Relaxed surfaces of MgRh2O4 (Fd-3m)

Miller indices refer to the conventional cell with roughly a = 8.5 Å. A slab's termination, or an adsorbate's site, needn't be the most stable one. Unless it was free, the lattice is the bulk crystal's, which may come from another functional.

A (100) slab (12 Mg, 48 O and 24 Rh atoms), relaxed in r2SCAN with the first 30 atoms held:
84
Lattice="6.0441 0 0 0 12.0882 0 0 0 27.1615" pbc="T T F"
Mg 3.022 1.511 11.444
Mg 3.022 7.555 11.444
O 0 3.143 12.427
O 0 5.923 12.427
O 0 9.187 12.427
O 0 11.967 12.427
Rh 1.511 4.533 12.512
Rh 4.533 4.533 12.512
Rh 1.511 10.577 12.512
Rh 4.533 10.577 12.512
O 3.022 3.143 12.598
O 3.022 5.923 12.598
O 3.022 9.187 12.598
O 3.022 11.967 12.598
Mg 0 1.511 13.581
Mg 0 7.555 13.581
Rh 3.022 0 14.649
Rh 3.022 3.022 14.649
O 1.632 4.533 14.564
O 4.412 4.533 14.564
Rh 3.022 6.044 14.649
Rh 3.022 9.066 14.649
O 1.632 10.577 14.564
O 4.412 10.577 14.564
O 1.632 1.511 14.735
O 4.412 1.511 14.735
O 1.632 7.555 14.735
O 4.412 7.555 14.735
Mg 0 4.533 15.718
Mg 0 10.577 15.718
Mg 1.176 10.575 8.036
O 2.812 9.092 8.181
O 2.817 12.063 8.183
O 6.032 0.043 8.324
Rh 4.427 1.449 8.277
Rh 1.461 1.514 8.264
O 2.982 2.783 8.277
O 5.932 2.78 8.348
O 2.979 6.282 8.272
O 5.929 6.285 8.348
Rh 1.458 7.551 8.263
Rh 4.425 7.615 8.277
O 6.029 9.021 8.325
Mg 2.997 4.533 9.198
Mg 3.332 10.576 9.317
O 1.368 1.516 10.241
O 1.368 7.55 10.24
O 4.645 1.441 10.26
Rh 6.003 3.019 10.345
Rh 6.002 6.047 10.345
O 4.643 7.625 10.26
Rh 0.032 0.001 10.376
O 1.337 4.534 10.45
Rh 0.031 9.064 10.376
O 1.455 10.576 10.393
O 4.624 4.533 10.462
O 4.762 10.577 10.525
O 3.023 0.123 16.693
O 3.023 2.841 16.703
O 3.022 6.226 16.703
O 3.022 8.944 16.693
Rh 1.51 1.505 16.785
Rh 4.536 1.505 16.785
Rh 1.509 7.561 16.785
Rh 4.535 7.561 16.785
O 0.001 0.133 16.917
O 0.001 2.895 16.909
O 0 6.172 16.909
O 0.001 8.934 16.917
Mg 3.023 10.577 17.934
Mg 3.023 3.086 18.73
Mg 3.022 5.98 18.73
O 1.419 1.653 18.82
O 4.627 1.653 18.82
O 1.418 7.413 18.82
O 4.627 7.413 18.82
Rh 0.001 3.105 18.882
Rh 0 5.961 18.882
Rh 0.001 9.071 18.888
O 1.286 10.577 18.88
O 4.759 10.577 18.881
Rh 0.001 12.083 18.888
O 1.542 4.533 19.023
O 4.503 4.533 19.023

A (111) slab (12 Mg, 48 O and 24 Rh atoms), relaxed in r2SCAN:
84
Lattice="6.0441 0 0 0 10.4687 0 0 0 29.145" pbc="T T F"
Rh 4.533 2.573 7.113
Mg 1.511 4.388 8.204
Mg 4.533 9.575 8.216
O 4.533 1.033 8.41
O 3.145 3.419 8.413
O 5.921 3.419 8.413
O 1.511 0.859 8.596
O 4.533 6.125 8.606
O 1.511 6.209 8.629
O 0.088 8.683 8.632
O 2.934 8.683 8.632
Rh 0.008 1.739 9.609
Rh 3.014 1.739 9.609
Rh 4.533 4.375 9.603
Rh 0.004 6.99 9.626
Rh 3.018 6.99 9.626
Rh 1.511 9.59 9.627
O 4.533 2.619 10.703
O 0.099 0.094 10.813
O 2.923 0.094 10.813
O 1.511 2.482 10.79
O 3.149 5.276 10.808
O 5.917 5.276 10.808
O 4.533 7.727 10.833
O 1.511 7.854 10.757
Mg 1.511 4.366 11.517
Mg 4.533 9.597 11.516
Rh 1.511 0.875 12.094
Rh 4.533 6.105 12.093
Mg 4.533 2.616 12.694
Mg 1.511 7.854 12.725
O 0.123 1.677 13.381
O 2.899 1.677 13.381
O 4.533 4.499 13.383
O 3.147 6.904 13.386
O 5.919 6.904 13.386
O 1.511 9.747 13.384
O 1.511 4.359 13.495
O 4.533 9.599 13.499
Rh 3.024 0.004 14.573
Rh 6.043 0.004 14.573
Rh 1.511 2.617 14.573
Rh 3.024 5.23 14.572
Rh 6.043 5.23 14.572
Rh 4.533 7.852 14.573
O 4.533 6.104 15.646
O 1.511 0.875 15.65
O 4.533 0.735 15.762
O 0.123 3.558 15.764
O 2.899 3.558 15.764
O 1.511 5.956 15.761
O 3.147 8.799 15.759
O 5.919 8.799 15.759
Mg 1.511 7.85 16.42
Mg 4.533 2.618 16.451
Rh 1.511 4.36 17.051
Rh 4.533 9.598 17.052
Mg 1.511 0.868 17.628
Mg 4.533 6.106 17.629
O 0.099 5.141 18.332
O 2.923 5.141 18.332
O 4.533 7.976 18.312
O 3.149 10.428 18.337
O 5.917 10.428 18.337
O 4.533 2.615 18.442
O 1.511 2.753 18.355
O 1.511 7.849 18.388
Rh 4.533 0.859 19.542
Rh 0.008 3.495 19.536
Rh 3.014 3.495 19.536
Rh 1.511 6.113 19.518
Rh 0.004 8.713 19.519
Rh 3.018 8.713 19.519
O 1.511 4.375 20.549
O 0.088 7.02 20.513
O 2.934 7.02 20.513
O 1.511 9.494 20.516
O 4.533 9.578 20.539
O 3.145 1.815 20.732
O 5.921 1.815 20.732
O 4.533 4.201 20.735
Mg 1.511 0.846 20.941
Mg 4.533 6.128 20.929
Rh 4.533 2.661 22.032

A (100) slab (12 Mg, 48 O and 24 Rh atoms), relaxed in r2SCAN with the first 28 atoms held:
84
Lattice="6.0441 0 0 0 12.0882 0 0 0 26.1787" pbc="T T F"
O 1.632 4.533 11.444
O 4.412 4.533 11.444
O 1.632 10.577 11.444
O 4.412 10.577 11.444
Rh 3.022 0 11.529
Rh 3.022 3.022 11.529
Rh 3.022 6.044 11.529
Rh 3.022 9.066 11.529
O 1.632 1.511 11.615
O 4.412 1.511 11.615
O 1.632 7.555 11.615
O 4.412 7.555 11.615
Mg 0 4.533 12.598
Mg 0 10.577 12.598
O 3.022 0.121 13.581
O 3.022 2.901 13.581
O 3.022 6.165 13.581
O 3.022 8.945 13.581
Rh 1.511 1.511 13.666
Rh 4.533 1.511 13.666
Rh 1.511 7.555 13.666
Rh 4.533 7.555 13.666
O 0 0.121 13.752
O 0 2.901 13.752
O 0 6.165 13.752
O 0 8.945 13.752
Mg 3.022 4.533 14.735
Mg 3.022 10.577 14.735
Rh 0 0.049 7.308
O 1.344 1.511 7.304
O 4.701 1.511 7.304
Rh 0 2.973 7.308
Rh 0 6.093 7.308
O 1.343 7.555 7.304
O 4.7 7.555 7.304
Rh 0 9.017 7.308
O 1.272 4.533 7.381
O 4.772 4.533 7.381
O 1.272 10.577 7.381
O 4.772 10.577 7.381
Mg 3.022 1.511 8.254
Mg 3.022 7.555 8.254
O 0 3.152 9.285
O 0 5.914 9.285
O 0 9.197 9.285
O 0 11.958 9.285
Rh 1.516 4.533 9.363
Rh 4.528 4.533 9.363
Rh 1.516 10.577 9.363
Rh 4.528 10.577 9.363
O 3.022 3.15 9.49
O 3.022 5.916 9.49
O 3.022 9.194 9.49
O 3.022 11.961 9.49
Mg 0.006 1.511 10.424
Mg 6.038 7.555 10.424
O 1.231 1.511 15.676
O 4.813 7.555 15.676
O 4.553 1.511 15.844
Rh 5.978 3.043 15.801
Rh 0.066 6.023 15.801
O 1.491 7.555 15.844
Rh 0.066 9.088 15.801
Rh 5.978 12.067 15.801
O 1.375 4.463 15.886
O 4.669 4.603 15.886
O 4.669 10.508 15.886
O 1.375 10.647 15.886
Mg 2.71 1.511 16.821
Mg 3.334 7.555 16.821
O 5.957 3.139 17.866
O 0.087 5.927 17.866
O 0.087 9.183 17.866
O 5.957 11.972 17.866
O 3.161 3.054 17.976
Rh 1.553 4.476 17.965
Rh 4.491 4.59 17.965
O 2.883 6.012 17.976
O 2.883 9.098 17.976
Rh 4.491 10.52 17.965
Rh 1.553 10.634 17.965
O 3.161 12.056 17.976
Mg 4.861 1.511 18.099
Mg 1.183 7.555 18.099

A (211) slab (12 Mg, 48 O and 24 Rh atoms), relaxed in r2SCAN:
84
Lattice="6.0441 0 0 0 14.805 0 0 0 24.9486" pbc="T T F"
O 4.012 2.212 7.438
O 3.191 8.794 7.594
O 1.044 0.304 7.831
Rh 2.366 13.638 7.831
Mg 5.058 0.734 8.235
Rh 2.331 1.701 8.221
Mg 4.436 4.123 8.203
O 4.529 6.17 8.23
O 4.242 13.698 8.233
O 1.528 6.187 8.295
Rh 4.078 10.136 8.49
O 2.728 11.753 8.675
Rh 6.03 7.309 8.879
Rh 3.064 7.36 8.886
O 5.707 11.145 8.95
O 2.807 3.552 9.185
O 6.014 3.73 9.285
O 4.608 8.534 9.646
O 1.526 8.508 9.73
Mg 1.387 10.55 9.707
Rh 1.48 4.882 9.838
Rh 4.383 12.426 9.762
O 1.548 1.409 10.096
Mg 1.477 14.255 10.122
O 4.61 1.291 10.156
O 2.931 6.164 10.576
O 0.17 6.294 10.571
Rh 0.035 2.503 10.826
O 5.837 13.482 10.761
Rh 3.054 2.476 10.89
O 3.143 13.584 10.908
Mg 4.567 5.526 11.491
Rh 1.578 7.419 11.474
Mg 4.571 9.28 11.478
O 4.482 11.284 11.542
O 1.552 3.677 11.568
Rh 4.562 0.001 11.712
O 4.58 3.543 11.726
O 1.493 11.203 11.653
O 0.187 8.604 12.392
O 2.962 8.611 12.43
Rh 6.009 12.323 12.448
O 5.984 1.259 12.519
Rh 2.987 12.352 12.5
O 3.209 1.266 12.556
O 1.558 6.327 13.222
Rh 1.54 9.869 13.236
O 4.515 13.472 13.295
O 4.574 6.193 13.38
O 1.46 13.391 13.407
Mg 1.548 0.59 13.471
Rh 4.6 2.451 13.475
Mg 1.545 4.344 13.457
O 0.121 11.091 14.04
Rh 0.032 7.394 14.059
Rh 3.057 7.367 14.122
O 2.815 11.193 14.188
O 3.193 3.576 14.377
O 5.953 3.706 14.373
O 1.588 8.579 14.792
Mg 4.5 10.42 14.826
O 4.57 8.461 14.853
Rh 4.502 4.988 15.11
O 4.548 1.362 15.219
Rh 1.361 12.249 15.187
Mg 4.409 14.125 15.241
O 1.586 1.336 15.302
O 2.992 6.14 15.663
O 5.829 6.318 15.764
O 2.685 13.53 15.999
Rh 0.042 2.51 16.062
Rh 3.008 2.561 16.07
O 5.75 12.922 16.274
Rh 1.056 14.539 16.459
O 1.507 3.7 16.719
O 4.55 3.683 16.654
Mg 1.414 5.747 16.746
Rh 5.353 8.169 16.728
Mg 2.036 9.136 16.714
O 1.22 10.977 16.716
O 4.066 9.566 17.118
Rh 5.388 11.037 17.118
O 0.169 1.076 17.355
O 0.99 7.658 17.511

A (211) slab (12 Mg, 48 O and 24 Rh atoms), relaxed in r2SCAN:
84
Lattice="6.0441 0 0 0 14.805 0 0 0 24.9486" pbc="T T F"
O 4.02 2.225 7.436
O 3.169 8.811 7.605
O 1.059 0.365 7.741
Rh 2.363 13.682 7.864
Mg 5.072 0.747 8.222
Rh 2.339 1.717 8.22
Mg 4.441 4.128 8.199
O 4.528 6.172 8.229
O 4.253 13.72 8.241
O 1.526 6.18 8.294
Rh 4.059 10.142 8.504
O 2.73 11.79 8.655
Rh 6.029 7.307 8.883
Rh 3.062 7.358 8.884
O 5.695 11.152 8.944
O 2.812 3.564 9.186
O 6.019 3.733 9.286
O 4.608 8.526 9.642
O 1.521 8.504 9.73
Mg 1.39 10.563 9.688
Rh 1.482 4.886 9.84
Rh 4.388 12.436 9.761
O 1.535 1.406 10.083
O 4.612 1.291 10.155
Mg 1.486 14.254 10.162
O 2.93 6.167 10.579
O 0.167 6.289 10.573
Rh 0.032 2.505 10.827
O 5.839 13.486 10.768
Rh 3.051 2.473 10.883
O 3.151 13.589 10.918
Mg 4.564 5.527 11.495
Rh 1.572 7.419 11.476
Mg 4.568 9.279 11.468
O 4.486 11.284 11.542
O 1.552 3.676 11.566
O 1.497 11.203 11.647
Rh 4.565 0.003 11.716
O 4.571 3.543 11.723
O 0.181 8.602 12.396
O 2.963 8.605 12.429
Rh 6.014 12.323 12.448
O 5.985 1.265 12.52
Rh 2.992 12.352 12.501
O 3.203 1.268 12.552
O 1.549 6.327 13.226
Rh 1.543 9.867 13.232
O 4.519 13.472 13.302
O 4.574 6.194 13.382
O 1.464 13.391 13.407
Mg 1.546 0.591 13.481
Rh 4.594 2.451 13.473
Mg 1.542 4.343 13.454
O 0.129 11.086 14.03
Rh 0.029 7.397 14.066
Rh 3.054 7.365 14.122
O 2.817 11.189 14.181
O 3.189 3.581 14.376
O 5.952 3.703 14.37
O 1.59 8.579 14.793
Mg 4.508 10.421 14.786
O 4.557 8.464 14.865
Rh 4.504 4.984 15.109
O 4.543 1.366 15.219
Rh 1.366 12.239 15.188
O 1.586 1.344 15.307
Mg 4.412 14.112 15.26
O 2.996 6.137 15.663
O 5.834 6.306 15.763
O 2.672 13.523 16.005
Rh 0.04 2.512 16.065
Rh 3.007 2.563 16.066
O 5.752 12.885 16.294
Rh 1.037 14.533 16.445
O 1.506 3.698 16.719
O 4.548 3.69 16.655
Mg 1.419 5.742 16.749
Rh 5.361 8.153 16.729
Mg 2.05 9.123 16.727
O 1.231 10.955 16.708
Rh 5.385 10.993 17.085
O 4.081 9.505 17.207
O 0.147 1.059 17.343
O 0.998 7.645 17.513

A (311) slab (16 Mg, 64 O and 32 Rh atoms), relaxed in r2SCAN:
112
Lattice="10.4687 0 0 3.4896 11.5736 0 0 0 24.6489" pbc="T T F"
O 6.388 1.232 7.793
O 6.919 4.431 7.796
Rh 5.868 6.123 7.781
O 7.678 6.957 7.805
O 9.007 9.885 7.801
O 1.855 4.176 7.927
O 2.693 7.085 7.874
O 0.99 1.27 7.959
O 3.586 9.961 7.968
Mg 11.399 7.653 8.341
Mg 9.667 1.776 8.369
Rh 8.58 5.307 8.414
Rh 10.243 11.109 8.376
Rh 2.563 2.351 8.494
Rh 3.384 5.3 8.462
Rh 4.244 8.178 8.488
Rh 5.195 11.083 8.515
Mg 6.057 2.904 8.719
Mg 7.8 8.696 8.741
O 3.258 0.594 9.124
O 4.189 3.487 9.139
O 9.562 3.577 9.102
O 10.344 6.216 9.124
O 8.612 0.366 9.169
O 5.926 9.24 9.172
O 11.32 9.386 9.192
O 4.84 6.425 9.316
Rh 11.32 4.493 9.682
Rh 13.061 10.249 9.734
O 1.809 2.78 10.281
O 7.992 5.482 10.313
O 4.352 11.151 10.311
O 9.73 11.268 10.341
O 2.56 5.378 10.385
O 3.545 8.554 10.404
O 7.03 2.612 10.494
O 8.766 8.406 10.521
Mg 4.325 0.269 10.691
Mg 6.104 6.055 10.796
Rh 7.828 0.788 11.001
Rh 3.48 3.687 11.044
Rh 8.709 3.681 10.976
Rh 9.577 6.587 10.997
Rh 10.441 9.483 11.022
Rh 5.225 9.47 11.074
Mg 0.915 1.308 11.342
Mg 2.622 7.092 11.418
O 10.37 4.762 11.508
O 9.462 1.88 11.63
O 12.112 10.552 11.566
O 11.185 7.676 11.664
O 4.367 1.978 11.756
O 5.152 4.627 11.782
O 6.097 7.76 11.808
O 6.907 10.407 11.782
Rh 6.108 2.89 12.31
Rh 7.85 8.684 12.339
O 7.861 3.813 12.841
O 7.051 1.167 12.867
O 8.806 6.947 12.866
O 9.591 9.596 12.893
O 2.773 3.897 12.985
O 4.496 9.693 13.019
O 1.846 1.021 13.083
O 3.588 6.812 13.141
Mg 11.336 4.482 13.231
Mg 13.043 10.266 13.307
Rh 3.518 2.09 13.627
Rh 8.733 2.103 13.575
Rh 10.479 7.887 13.605
Rh 6.13 10.785 13.648
Rh 4.382 4.986 13.652
Rh 5.249 7.893 13.673
Mg 7.854 5.518 13.853
Mg 9.633 11.304 13.958
O 5.192 3.168 14.128
O 10.413 3.02 14.245
O 6.929 8.962 14.155
O 4.228 0.305 14.308
O 9.607 0.423 14.338
O 5.966 6.092 14.336
O 11.398 6.196 14.264
O 12.149 8.793 14.368
Rh 0.897 1.325 14.915
Rh 2.638 7.08 14.967
O 9.118 5.149 15.333
O 2.638 2.188 15.456
O 8.032 2.333 15.477
O 3.614 5.357 15.525
O 4.396 7.997 15.547
O 9.769 8.087 15.51
O 10.7 10.979 15.525
O 5.346 11.208 15.48
Mg 6.158 2.877 15.908
Mg 7.902 8.67 15.93
Rh 8.763 0.49 16.134
Rh 9.714 3.395 16.161
Rh 5.378 6.266 16.235
Rh 10.575 6.273 16.187
Rh 11.395 9.223 16.155
Rh 3.715 0.465 16.273
Mg 2.559 3.921 16.308
Mg 4.291 9.797 16.28
O 10.372 1.613 16.68
O 12.103 7.397 16.722
O 12.968 10.304 16.69
O 4.951 1.689 16.848
O 11.265 4.488 16.775
O 6.28 4.616 16.844
Rh 8.09 5.451 16.867
O 7.039 7.142 16.853
O 7.57 10.342 16.856

A (331) slab (24 Mg, 96 O and 48 Rh atoms), relaxed in r2SCAN:
168
Lattice="12.0882 0 0 3.0221 13.1729 0 0 0 26.1058" pbc="T T F"
O 5.991 0.837 7.609
O 3.075 0.854 7.635
O 6.099 7.463 7.741
O 8.905 7.563 7.705
O 12.175 7.61 7.712
Mg 4.539 8.557 7.72
Mg 10.513 8.579 7.725
Rh 4.547 2.079 7.821
O 2.978 7.465 7.767
O 8.881 1.123 8.055
O 12.27 1.193 8.092
Rh 3.211 5.524 8.084
Rh 5.931 5.54 8.105
Rh 9.067 5.638 8.181
Rh 1.634 0.036 8.54
Rh 7.414 0.017 8.522
O 3.196 3.467 8.54
Rh 12.3 5.84 8.547
O 5.919 3.461 8.556
O 9.174 3.798 8.793
O 12.087 3.972 8.843
O 13.571 9.893 8.81
O 4.531 10.075 8.835
Mg 7.719 2.54 8.874
Mg 1.378 2.576 8.867
O 7.518 9.939 8.876
O 10.542 10.074 8.865
Mg 10.578 0.571 9.032
Rh 13.634 7.937 9.098
Rh 7.503 7.962 9.057
O 7.525 5.903 9.354
Mg 4.518 0.229 9.503
O 4.568 5.636 9.514
O 10.514 5.918 9.493
O 1.843 5.911 9.575
O 3.105 12.36 9.671
O 11.983 12.351 9.671
O 5.984 12.276 9.789
O 9.104 12.291 9.793
Rh 4.556 3.716 10.093
Rh 10.594 3.918 10.105
Rh 6.011 10.34 10.127
Rh 3.012 10.398 10.064
Rh 9.041 10.353 10.126
Rh 12.079 10.395 10.074
O 6.125 8.324 10.592
O 2.897 8.375 10.554
O 8.881 8.353 10.582
O 12.232 8.389 10.582
O 10.593 1.959 10.667
O 1.518 1.729 10.789
O 7.574 1.723 10.793
O 4.549 1.786 10.786
Mg 4.509 7.243 10.855
Mg 10.556 7.375 10.884
Rh 4.504 12.835 11.082
Rh 10.598 12.837 11.082
Mg 7.551 5.185 11.288
Mg 1.568 5.156 11.421
O 10.592 10.837 11.448
O 7.523 10.601 11.526
O 13.594 10.626 11.47
O 4.473 10.839 11.463
O 3.178 4.027 11.595
O 5.931 4.053 11.586
O 9.187 4.101 11.608
O 11.99 4.122 11.652
Rh 3.024 2.058 12.108
Rh 6.072 2.074 12.109
Rh 9.091 2.116 12.069
Rh 12.085 2.117 12.07
Rh 7.512 8.638 12.072
Rh 13.619 8.675 12.061
O 0.108 0.107 12.522
O 8.969 0.104 12.51
O 2.878 0.058 12.552
O 6.185 0.074 12.557
O 7.514 6.666 12.635
O 13.617 6.7 12.647
O 4.519 6.482 12.678
O 10.563 6.556 12.672
Mg 7.557 12.102 12.809
Mg 13.606 12.118 12.767
Rh 4.544 4.471 13.047
Rh 10.566 4.542 13.059
Mg 4.527 10.068 13.338
Mg 10.576 10.083 13.297
O 4.547 2.457 13.433
O 10.591 2.531 13.428
O 1.493 2.313 13.459
O 7.596 2.347 13.471
O 8.926 8.939 13.548
O 2.914 8.906 13.584
O 6.141 8.909 13.596
O 12.232 8.955 13.554
Rh 1.491 0.338 14.044
Rh 7.598 0.375 14.034
Rh 3.025 6.896 14.036
Rh 6.02 6.897 14.037
Rh 9.039 6.939 13.997
Rh 12.086 6.955 13.998
O 3.12 4.891 14.454
O 5.923 4.912 14.498
O 9.18 4.96 14.519
O 11.932 4.986 14.51
O 13.66 11.346 14.643
O 4.538 11.56 14.636
O 10.609 11.585 14.58
Mg 1.454 3.857 14.685
O 7.541 11.349 14.657
Mg 7.559 3.828 14.817
Rh 7.535 9.348 15.024
Rh 13.629 9.351 15.024
Mg 4.554 1.638 15.222
Mg 10.601 1.77 15.251
O 10.561 7.227 15.319
O 7.537 7.29 15.313
O 13.593 7.284 15.316
O 4.517 7.054 15.439
O 2.878 0.624 15.524
O 6.229 0.66 15.524
O 8.985 0.689 15.514
O 12.214 0.638 15.552
Rh 4.516 5.095 16.001
Rh 10.554 5.297 16.013
Rh 3.032 11.787 16.042
Rh 6.053 11.791 16.032
Rh 9.091 11.833 15.98
Rh 12.121 11.845 15.979
O 9.029 9.895 16.313
O 12.148 9.91 16.317
O 2.939 9.826 16.435
O 6.149 9.835 16.435
O 1.179 3.102 16.531
O 4.596 3.095 16.613
O 10.543 3.377 16.592
Mg 10.593 8.784 16.603
O 7.585 3.11 16.752
Rh 1.476 1.076 17.008
Rh 7.608 1.051 17.049
Mg 4.533 8.442 17.074
Mg 1.644 6.437 17.239
Mg 7.391 6.474 17.232
O 7.591 12.112 17.241
O 10.614 12.247 17.23
O 3.023 5.041 17.263
O 5.936 5.215 17.313
O 13.601 12.11 17.27
O 4.562 12.293 17.295
O 9.191 5.552 17.55
Rh 2.81 3.173 17.559
O 11.914 5.546 17.566
Rh 7.697 8.996 17.584
Rh 13.476 8.977 17.566
Rh 6.044 3.375 17.925
Rh 9.18 3.473 18.001
Rh 11.9 3.489 18.022
O 2.84 7.82 18.014
O 6.229 7.89 18.05
O 12.132 1.548 18.339
Rh 10.564 6.934 18.285
Mg 4.597 0.434 18.381
Mg 10.571 0.456 18.386
O 2.935 1.403 18.394
O 6.206 1.45 18.401
O 9.011 1.55 18.365
O 9.119 8.176 18.497
O 12.035 8.159 18.471

A (331) slab (24 Mg, 96 O and 48 Rh atoms), relaxed in r2SCAN:
168
Lattice="12.0882 0 0 3.0221 13.1729 0 0 0 26.1058" pbc="T T F"
O 2.957 7.547 7.74
O 6.106 7.53 7.746
O 8.96 7.584 7.746
O 12.197 7.591 7.743
Mg 4.539 8.614 7.721
Mg 10.575 8.6 7.722
O 5.924 0.946 7.811
O 3.096 0.97 7.833
Rh 4.525 2.313 7.942
O 8.863 1.129 8.024
O 12.268 1.116 8.029
Rh 3.127 5.624 8.136
Rh 5.924 5.607 8.131
Rh 9.123 5.682 8.265
Rh 12.065 5.683 8.262
Rh 7.441 0.015 8.606
O 3.101 3.617 8.596
O 5.96 3.601 8.593
Rh 4.612 13.17 8.628
Mg 1.393 2.522 8.804
Mg 7.693 2.544 8.826
O 9.155 3.817 8.829
O 12.041 3.82 8.837
O 13.609 10.007 8.832
O 7.542 9.954 8.899
O 4.547 10.114 8.865
O 10.56 10.096 8.873
Mg 10.564 0.584 9.011
Rh 13.629 8.035 9.049
Rh 7.525 7.983 9.066
Mg 4.52 0.218 9.319
O 7.49 5.939 9.39
O 1.58 5.993 9.411
O 4.53 5.681 9.533
O 10.594 5.854 9.569
O 3.085 12.371 9.737
O 12.005 12.378 9.712
O 6.013 12.274 9.829
O 9.086 12.283 9.824
Rh 4.53 3.748 10.093
Rh 10.593 3.863 10.119
Rh 9.062 10.349 10.149
Rh 3.026 10.421 10.095
Rh 12.091 10.426 10.084
Rh 6.031 10.343 10.158
O 6.149 8.322 10.593
O 8.914 8.337 10.59
O 2.916 8.402 10.572
O 12.239 8.418 10.567
O 10.584 1.917 10.683
O 1.507 1.72 10.794
O 7.562 1.734 10.789
O 4.528 1.802 10.758
Mg 4.51 7.277 10.866
Mg 10.598 7.374 10.902
Rh 4.52 12.837 11.11
Rh 10.586 12.845 11.096
Mg 1.517 5.19 11.293
Mg 7.553 5.183 11.29
O 7.55 10.584 11.537
O 13.601 10.635 11.48
O 4.511 10.839 11.501
O 10.595 10.844 11.477
O 3.144 4.055 11.562
O 5.917 4.058 11.562
O 9.194 4.11 11.642
O 11.977 4.106 11.653
Rh 3.012 2.075 12.099
Rh 6.05 2.083 12.093
Rh 9.079 2.119 12.075
Rh 12.084 2.109 12.083
Rh 7.535 8.622 12.072
Rh 13.617 8.673 12.051
O 0.114 0.107 12.531
O 8.953 0.113 12.518
O 2.894 0.084 12.561
O 6.173 0.091 12.554
O 7.536 6.655 12.645
O 13.617 6.691 12.622
O 4.528 6.496 12.675
O 10.579 6.538 12.688
Mg 7.555 12.114 12.782
Mg 13.6 12.135 12.754
Rh 4.529 4.485 13.028
Rh 10.581 4.528 13.078
Mg 10.578 10.072 13.324
O 4.531 2.475 13.418
O 10.582 2.517 13.431
Mg 4.532 10.05 13.352
O 1.493 2.322 13.484
O 7.574 2.358 13.46
O 12.217 8.929 13.545
O 2.908 8.906 13.575
O 6.157 8.9 13.588
O 8.937 8.922 13.551
Rh 7.576 0.391 14.033
Rh 3.026 6.904 14.023
Rh 6.032 6.894 14.031
Rh 9.06 6.93 14.013
Rh 12.098 6.938 14.007
Rh 1.493 0.34 14.055
O 3.133 4.907 14.452
O 5.916 4.903 14.464
O 9.194 4.955 14.544
O 11.966 4.958 14.543
O 7.537 11.341 14.629
O 13.621 11.347 14.605
O 4.531 11.551 14.626
O 10.583 11.602 14.569
Mg 1.505 3.823 14.813
Mg 7.557 3.83 14.816
Rh 7.547 9.34 15.01
Rh 13.612 9.348 14.996
Mg 4.512 1.639 15.204
Mg 10.6 1.736 15.24
O 10.582 7.211 15.348
O 7.548 7.279 15.316
O 13.604 7.293 15.312
O 4.526 7.096 15.423
O 2.872 0.595 15.538
O 12.194 0.611 15.534
O 6.196 0.676 15.515
O 8.961 0.691 15.513
Rh 12.101 11.843 15.948
Rh 4.517 5.15 15.987
Rh 10.58 5.265 16.013
Rh 3.018 11.765 16.011
Rh 6.042 11.76 16.021
Rh 9.07 11.837 15.957
O 9.047 9.902 16.282
O 12.12 9.912 16.277
O 2.959 9.815 16.369
O 6.127 9.808 16.394
O 4.517 3.159 16.537
O 10.58 3.332 16.572
O 1.442 3.02 16.694
O 7.62 3.074 16.716
Mg 10.59 8.795 16.787
Rh 7.586 1.03 17.04
Rh 1.481 0.978 17.057
Mg 4.546 8.429 17.095
O 7.573 12.09 17.232
O 13.586 12.072 17.241
O 10.591 12.232 17.207
O 3.07 5.193 17.269
O 5.955 5.196 17.276
Mg 1.629 6.491 17.302
Mg 7.417 6.469 17.28
O 4.523 12.179 17.274
O 9.151 5.412 17.513
O 12.01 5.396 17.51
Rh 7.67 8.998 17.5
Rh 13.521 9.016 17.478
Rh 3.045 3.33 17.844
Rh 5.987 3.331 17.841
Rh 9.187 3.406 17.975
Rh 11.983 3.389 17.969
O 2.843 7.897 18.077
O 6.248 7.884 18.082
Rh 10.586 6.7 18.164
O 12.015 8.043 18.273
O 9.186 8.067 18.295
Mg 4.535 0.413 18.384
Mg 10.572 0.399 18.385
O 2.913 1.422 18.363
O 6.151 1.429 18.36
O 9.004 1.483 18.36
O 12.153 1.466 18.366
